Relaxed surfaces of FeNi2Te (Amm2)

Miller indices refer to the conventional cell with roughly a = 7.6 Å, b = 3.8 Å, c = 34.0 Å. A slab's termination, or an adsorbate's site, needn't be the most stable one. Unless it was free, the lattice is the bulk crystal's, which may come from another functional.

A (001) slab (8 Fe, 16 Ni and 8 Te atoms, net moment 27.4 μB), relaxed in r2SCAN with the first 11 atoms held:
32
Lattice="3.762 0 0 0 7.4667 0 0 0 29.0414" pbc="T T F"
Fe 0 1.832 12.222
Fe 1.881 3.733 12.219
Fe 0 5.635 12.222
Fe 1.881 0 12.271
Ni 0 3.733 13.794
Ni 0 0 13.934
Ni 1.881 1.861 13.855
Ni 1.881 5.606 13.855
Ni 1.881 3.733 15.601
Te 0 1.884 15.682
Te 0 5.583 15.682
Te 0 0 7.164
Te 0 3.733 7.172
Ni 1.881 0 8.874
Ni 0 1.866 8.882
Ni 1.881 3.733 8.881
Ni 0 5.6 8.882
Fe 0 0 10.488
Fe 1.881 1.861 10.488
Fe 0 3.733 10.503
Fe 1.881 5.605 10.488
Te 1.881 0 18.222
Ni 0 1.89 18.326
Te 1.881 3.733 18.264
Ni 0 5.577 18.326
Ni 0 0 19.979
Ni 1.881 1.94 20.061
Ni 1.881 5.527 20.061
Ni 0 3.733 20.2
Ni 1.881 0 21.607
Te 0 1.795 21.881
Te 0 5.671 21.881

A (011) slab (24 Fe, 48 Ni and 24 Te atoms, net moment 83.3 μB), relaxed in r2SCAN with the first 35 atoms held:
96
Lattice="7.4667 0 0 0 17.4355 0 0 0 25.2917" pbc="T T F"
Ni 1.861 2.464 10.682
Ni 5.606 2.464 10.682
Ni 3.733 4.2 10.87
Te 3.733 6.85 11.158
Te 0 6.854 11.158
Ni 1.894 8.615 11.349
Ni 5.573 8.615 11.349
Ni 0 10.474 11.551
Te 0 13.011 11.826
Te 3.733 13.069 11.832
Ni 1.862 14.735 12.013
Ni 5.605 14.735 12.013
Fe 0 16.357 12.189
Fe 3.733 16.363 12.19
Fe 1.832 0.638 12.375
Fe 5.635 0.638 12.375
Ni 3.733 2.201 12.545
Ni 0 2.34 12.56
Te 1.884 4.077 12.749
Te 5.583 4.077 12.749
Ni 1.815 6.666 13.03
Ni 5.651 6.666 13.03
Ni 3.733 8.385 13.216
Ni 0 8.453 13.224
Te 1.882 10.113 13.404
Te 5.585 10.113 13.404
Ni 0 14.501 13.88
Ni 3.733 14.558 13.886
Fe 1.846 16.14 14.058
Fe 5.62 16.14 14.058
Fe 3.733 0.432 14.245
Fe 0 0.484 14.251
Ni 1.861 2.058 14.422
Ni 5.606 2.058 14.422
Ni 3.733 3.794 14.61
Te 0 7.397 6.8
Te 3.733 15.001 6.865
Te 3.733 7.814 7.042
Ni 1.648 8.891 7.863
Ni 5.819 8.891 7.863
Te 0 13.48 7.949
Ni 0 10.975 8.278
Ni 1.852 15.093 8.447
Ni 5.615 15.093 8.447
Fe 0 16.667 8.425
Fe 3.733 16.961 8.531
Fe 1.71 1.064 8.665
Fe 5.757 1.064 8.665
Te 1.917 4.235 8.684
Te 5.55 4.235 8.684
Ni 3.733 2.407 8.835
Ni 3.733 6.046 8.812
Ni 1.311 6.748 8.937
Ni 6.156 6.748 8.937
Ni 0 2.718 9.075
Ni 3.733 8.684 9.417
Ni 0 8.822 9.622
Te 1.969 10.563 9.695
Te 5.498 10.563 9.695
Ni 0 14.911 10.154
Ni 3.733 15.018 10.197
Fe 1.862 16.556 10.306
Fe 5.605 16.556 10.306
Fe 0 0.828 10.547
Fe 3.733 0.849 10.545
Te 0 6.232 14.836
Te 3.733 6.345 14.8
Ni 1.822 8.215 15.028
Ni 5.645 8.215 15.028
Ni 0 10.059 15.398
Te 0 12.612 15.701
Ni 1.847 14.409 15.786
Ni 5.62 14.409 15.786
Te 3.733 12.795 15.949
Fe 0 16.038 15.903
Fe 3.733 15.985 15.887
Fe 1.866 0.23 16.06
Fe 5.601 0.23 16.06
Ni 3.733 1.864 16.253
Ni 0 1.958 16.263
Ni 1.899 6.191 16.509
Ni 5.567 6.191 16.509
Te 1.884 3.63 16.682
Te 5.583 3.63 16.682
Ni 3.733 7.944 16.678
Ni 0 7.778 16.764
Te 1.808 9.268 17.343
Te 5.659 9.268 17.343
Ni 0 14.351 17.501
Ni 3.733 14.659 17.702
Fe 1.72 15.879 17.875
Fe 5.747 15.879 17.875
Fe 3.733 17.375 17.882
Fe 0 0.173 17.96
Ni 1.947 1.433 18.007
Ni 5.52 1.433 18.007

A (102) slab (16 Fe, 32 Ni and 16 Te atoms, net moment 59.8 μB), relaxed in r2SCAN with the first 26 atoms held:
64
Lattice="3.762 0 0 -1.881 18.8735 0 0 0 28.2708" pbc="T T F"
Ni 1.881 10.562 11.514
Te 1.881 0.946 11.592
Ni 1.881 5.756 11.582
Fe 0 14.419 11.924
Te 0 4.18 12.247
Ni 1.881 18.256 12.265
Ni 1.881 12.907 12.543
Te 1.881 8.115 12.568
Fe 0 16.728 12.923
Te 0 11.22 13.245
Ni 0 6.509 13.26
Fe 1.881 15.098 13.626
Ni 1.881 0.09 13.988
Ni 0 8.856 14.338
Ni 0 13.571 14.283
Fe 1.881 17.472 14.613
Te 1.881 2.37 15.043
Ni 1.881 7.211 14.96
Fe 0 15.868 15.288
Te 0 5.645 15.649
Ni 0 0.806 15.717
Te 1.881 9.588 15.999
Ni 1.881 14.38 15.961
Fe 0 18.2 16.354
Ni 0 7.923 16.716
Te 0 12.711 16.705
Ni 0 15.545 7.342
Ni 0 5.734 7.816
Fe 1.881 14.27 7.834
Te 0 17.986 7.968
Te 0 2.905 8.512
Ni 1.881 4.485 8.538
Fe 0 12.869 8.479
Te 1.881 7.099 8.556
Ni 1.881 16.568 8.863
Ni 1.881 11.608 9.199
Te 0 9.959 9.623
Fe 0 15.164 9.582
Ni 0 4.992 10.016
Fe 1.881 13.7 10.258
Ni 0 7.299 10.527
Ni 0 17.472 10.53
Ni 1.881 3.26 10.685
Ni 0 12.252 10.865
Fe 1.881 16.051 11.247
Fe 1.881 16.604 16.982
Ni 1.881 1.556 17.418
Ni 0 10.351 17.429
Ni 1.881 6.21 17.482
Ni 0 15.17 17.672
Fe 0 0.12 18.038
Ni 1.881 8.794 18.412
Ni 1.881 13.47 18.495
Te 1.881 3.85 18.719
Fe 0 17.463 18.656
Ni 0 2.266 19.035
Te 0 7.22 19.162
Ni 1.881 15.98 19.323
Ni 0 9.704 19.678
Fe 1.881 0.932 19.822
Te 1.881 11.198 19.881
Te 0 14.458 20.227
Fe 1.881 18.257 20.368
Ni 0 16.949 20.854

A (100) slab (16 Fe, 32 Ni and 16 Te atoms, net moment 55.6 μB), relaxed in r2SCAN with the first 24 atoms held:
64
Lattice="3.762 0 0 -1.881 17.3338 0 0 0 29.2557" pbc="T T F"
Fe 1.881 0.881 12.765
Ni 0 2.543 12.765
Te 1.881 4.246 12.765
Ni 1.881 6.799 12.765
Ni 0 8.627 12.765
Te 1.881 10.439 12.765
Ni 0 14.776 12.765
Fe 1.881 16.439 12.765
Fe 0 0.895 14.612
Ni 1.881 2.512 14.627
Te 0 6.957 14.647
Ni 0 10.424 14.581
Te 0 13.028 14.649
Ni 1.881 14.855 14.626
Fe 0 16.488 14.597
Ni 1.881 8.668 14.659
Fe 1.881 0.874 16.498
Ni 0 2.486 16.498
Te 1.881 4.188 16.498
Ni 0 8.696 16.498
Te 1.881 10.444 16.498
Ni 1.881 13.109 16.498
Ni 0 14.916 16.498
Fe 1.881 16.491 16.498
Te 0 13.497 6.871
Fe 0 16.472 7.21
Fe 0 0.651 7.28
Ni 1.881 1.992 7.265
Ni 1.881 15.091 7.335
Te 1.881 10.425 8.441
Te 1.881 4.026 8.73
Ni 1.881 13.028 8.857
Ni 0 2.386 9.042
Ni 0 14.91 9.104
Fe 1.881 0.744 9.186
Fe 1.881 16.453 9.239
Ni 0 9.168 9.295
Te 0 7.07 10.771
Ni 1.881 8.803 10.812
Te 0 12.998 10.787
Ni 1.881 2.543 10.881
Fe 0 0.925 10.994
Ni 1.881 14.745 10.951
Fe 0 16.428 11.045
Ni 0 10.562 11.158
Te 0 6.807 18.133
Ni 1.881 14.914 18.336
Fe 0 16.595 18.331
Fe 0 0.933 18.371
Ni 1.881 2.49 18.365
Ni 1.881 8.874 18.451
Te 0 13.113 18.457
Ni 0 10.512 19.163
Ni 1.881 6.599 19.784
Ni 0 8.301 19.986
Ni 0 2.507 20.12
Ni 0 15.156 20.081
Fe 1.881 16.598 20.16
Fe 1.881 0.952 20.321
Te 1.881 4.105 20.452
Te 1.881 11.224 20.88
Ni 1.881 8.504 21.386
Ni 0 9.916 21.7
Te 0 7.418 22.456

A (104) slab (16 Fe, 32 Ni and 16 Te atoms, net moment 61.2 μB), relaxed in r2SCAN with the first 33 atoms held:
64
Lattice="3.762 0 0 -1.881 22.8794 0 0 0 28.6124" pbc="T T F"
Ni 1.881 0.457 11.58
Te 0 6.227 11.596
Ni 0 8.864 11.766
Te 1.881 3.036 11.859
Fe 0 11.296 12.18
Fe 0 13.8 12.441
Te 1.881 22.049 12.706
Ni 0 16.251 12.787
Ni 1.881 7.495 12.945
Ni 0 1.662 13.042
Te 0 18.742 13.111
Ni 0 4.209 13.244
Ni 1.881 10.04 13.224
Fe 1.881 12.454 13.6
Fe 1.881 15.016 13.831
Ni 1.881 0.277 14.235
Ni 1.881 17.453 14.222
Te 0 8.641 14.399
Ni 1.881 2.93 14.45
Te 1.881 5.476 14.685
Ni 0 11.195 14.685
Fe 0 13.687 14.955
Fe 0 16.231 15.274
Te 0 1.625 15.557
Ni 0 18.694 15.623
Ni 0 4.151 15.826
Te 0 21.223 15.901
Ni 1.881 12.469 16.043
Ni 0 6.713 16.15
Fe 1.881 14.93 16.395
Fe 1.881 17.479 16.69
Ni 1.881 19.933 17.013
Te 0 11.1 17.253
Te 0 13.293 7.336
Ni 0 10.779 7.46
Fe 1.881 9.713 8.328
Ni 1.881 12.218 8.618
Fe 0 8.545 9.336
Fe 0 11.093 9.712
Ni 0 13.586 9.958
Te 0 16.144 10.217
Ni 1.881 7.608 10.467
Ni 0 1.542 10.7
Fe 1.881 9.958 10.789
Fe 1.881 12.498 11.032
Ni 1.881 14.923 11.371
Ni 1.881 5.332 17.232
Te 1.881 7.973 17.425
Ni 0 13.741 17.442
Fe 0 16.226 17.718
Fe 0 18.845 18.106
Te 0 4.071 18.46
Ni 0 6.632 18.647
Ni 0 9.122 18.69
Ni 1.881 12.358 18.742
Ni 1.881 15.003 18.804
Fe 1.881 17.512 19.12
Ni 1.881 5.432 19.742
Ni 1.881 7.889 19.992
Ni 0 16.379 19.96
Te 0 13.801 20.104
Te 1.881 10.448 20.663
Ni 0 8.957 21.075
Te 0 6.432 21.237

A (101) slab (24 Fe, 48 Ni and 24 Te atoms, net moment 88.7 μB), relaxed in r2SCAN with the first 35 atoms held:
96
Lattice="3.762 0 0 0 35.4625 0 0 0 24.8579" pbc="T T F"
Ni 0 13.795 10.399
Ni 1.881 31.39 10.429
Ni 1.881 12.029 10.78
Ni 1.881 1.275 11.181
Ni 0 19.009 11.191
Te 1.881 9.424 11.341
Te 0 27.151 11.342
Fe 1.881 17.432 11.546
Fe 0 35.154 11.507
Ni 0 7.715 11.709
Ni 1.881 25.379 11.723
Fe 0 15.733 11.927
Fe 1.881 33.45 11.859
Ni 0 23.591 12.108
Ni 1.881 14.131 12.243
Ni 0 31.859 12.231
Te 0 12.34 12.605
Te 0 21.096 12.646
Te 1.881 30.078 12.638
Te 1.881 3.308 12.658
Ni 0 1.645 13.016
Ni 1.881 19.432 13.004
Ni 1.881 27.518 13.12
Ni 0 9.808 13.22
Fe 1.881 0.069 13.356
Fe 0 17.806 13.354
Ni 1.881 8.075 13.513
Ni 0 25.818 13.566
Fe 1.881 16.07 13.728
Fe 0 33.852 13.717
Te 0 6.405 13.885
Te 1.881 24.143 13.914
Ni 1.881 32.313 14.049
Ni 0 14.445 14.078
Ni 0 30.546 14.429
Te 1.881 8.195 7.535
Te 0 26.233 7.506
Ni 0 17.71 7.644
Ni 1.881 0.225 7.708
Fe 1.881 16.373 7.931
Te 1.881 29.716 7.913
Fe 0 34.266 7.914
Fe 0 14.821 8.177
Ni 0 6.806 8.333
Ni 1.881 24.924 8.305
Fe 1.881 32.647 8.357
Ni 1.881 13.412 8.678
Te 0 19.987 8.723
Te 1.881 2.527 8.798
Te 0 11.678 8.779
Ni 1.881 5.076 8.868
Ni 0 28.35 8.933
Ni 0 30.959 8.954
Ni 0 9.066 9.349
Ni 1.881 18.441 9.348
Ni 0 0.878 9.359
Ni 1.881 26.887 9.632
Fe 1.881 34.7 9.741
Fe 0 16.895 9.77
Ni 0 25.053 9.895
Ni 1.881 7.31 9.966
Fe 1.881 15.291 10.123
Fe 0 33.019 10.103
Te 1.881 23.318 10.217
Te 0 5.5 10.437
Ni 1.881 2.046 14.853
Te 1.881 10.359 14.931
Ni 0 19.759 14.884
Te 0 28.048 14.907
Fe 1.881 18.196 15.089
Fe 0 0.536 15.177
Ni 0 8.438 15.312
Ni 1.881 26.199 15.35
Fe 0 16.495 15.432
Fe 1.881 34.337 15.487
Ni 1.881 6.556 15.756
Ni 1.881 14.787 15.849
Ni 0 32.678 15.865
Te 1.881 30.958 16.443
Te 0 13.203 16.491
Ni 0 2.444 16.569
Te 1.881 4.069 16.599
Ni 0 10.618 16.554
Ni 1.881 28.387 16.587
Ni 1.881 19.823 16.722
Ni 1.881 8.886 16.912
Te 0 21.364 16.998
Ni 0 26.821 17.011
Fe 1.881 0.96 17.087
Fe 0 18.451 17.056
Fe 1.881 16.875 17.166
Fe 0 34.736 17.263
Ni 0 15.533 17.517
Ni 1.881 33.337 17.521
Te 0 7.516 17.68
Te 1.881 25.6 17.825

A (013) slab (24 Fe, 48 Ni and 24 Te atoms, net moment 87.6 μB), relaxed in r2SCAN with the first 40 atoms held:
96
Lattice="7.4667 0 0 0 18.2292 0 0 0 27.2026" pbc="T T F"
Ni 1.815 5.988 11.845
Ni 5.651 5.988 11.845
Fe 0 17.916 11.772
Fe 3.733 17.866 11.756
Te 0 12.445 11.969
Te 3.733 12.5 11.987
Ni 1.861 1.192 12.262
Ni 5.606 1.192 12.262
Ni 3.733 7.631 12.38
Ni 0 7.697 12.401
Ni 1.862 14.094 12.506
Ni 5.605 14.094 12.506
Ni 3.733 2.853 12.802
Te 1.882 9.285 12.918
Te 5.585 9.285 12.918
Fe 0 15.645 13.011
Fe 3.733 15.651 13.013
Fe 1.832 17.286 13.545
Fe 5.635 17.286 13.545
Te 0 5.391 13.629
Te 3.733 5.387 13.627
Ni 3.733 0.552 14.032
Ni 0 0.685 14.075
Ni 1.894 7.076 14.177
Ni 5.573 7.076 14.177
Ni 0 13.481 14.284
Ni 3.733 13.536 14.302
Te 1.884 2.347 14.616
Te 5.583 2.347 14.616
Ni 0 8.853 14.756
Fe 1.846 15.049 14.795
Fe 5.62 15.049 14.795
Fe 3.733 16.702 15.333
Fe 0 16.751 15.349
Ni 1.815 4.823 15.422
Ni 5.651 4.823 15.422
Te 0 11.28 15.546
Te 3.733 11.335 15.564
Ni 1.861 0.027 15.839
Ni 5.606 0.027 15.839
Ni 3.733 16.181 7.3
Ni 0 16.506 7.279
Fe 2.009 17.703 7.611
Fe 5.458 17.703 7.611
Te 0 14.065 8.101
Fe 3.733 1.103 8.239
Fe 0 0.794 8.271
Te 3.733 13.88 8.251
Ni 1.799 2.22 8.812
Ni 5.667 2.22 8.812
Ni 1.883 15.491 8.909
Ni 5.583 15.491 8.909
Te 0 8.704 9.303
Ni 3.733 3.964 9.415
Fe 0 16.894 9.493
Fe 3.733 16.969 9.465
Te 3.733 6.61 9.914
Fe 1.853 0.229 10.015
Fe 5.613 0.229 10.015
Ni 3.733 1.741 10.55
Ni 0 1.828 10.566
Ni 1.845 8.066 10.731
Ni 5.622 8.066 10.731
Ni 0 14.705 10.678
Ni 3.733 14.75 10.699
Te 1.814 3.585 10.979
Te 5.652 3.585 10.979
Fe 1.858 16.204 11.239
Fe 5.608 16.204 11.239
Ni 0 10.007 11.4
Ni 0 6.459 15.937
Ni 1.879 12.94 15.9
Ni 5.588 12.94 15.9
Ni 3.733 6.482 15.978
Ni 3.733 1.594 16.58
Fe 0 14.335 16.571
Fe 3.733 14.518 16.559
Te 1.83 7.998 16.665
Te 5.636 7.998 16.665
Te 0 3.828 17.111
Te 3.733 4.107 17.057
Fe 1.686 16.132 17.085
Fe 5.781 16.132 17.085
Ni 0 17.885 17.437
Ni 3.733 17.417 17.541
Ni 1.821 5.656 17.723
Ni 5.645 5.656 17.723
Ni 0 7.101 18.428
Te 1.94 0.802 18.456
Te 5.527 0.802 18.456
Ni 1.968 3.332 18.673
Ni 5.499 3.332 18.673
Ni 3.733 5.11 19.321
Ni 0 4.665 19.417
Te 1.741 6.179 20.213
Te 5.726 6.179 20.213
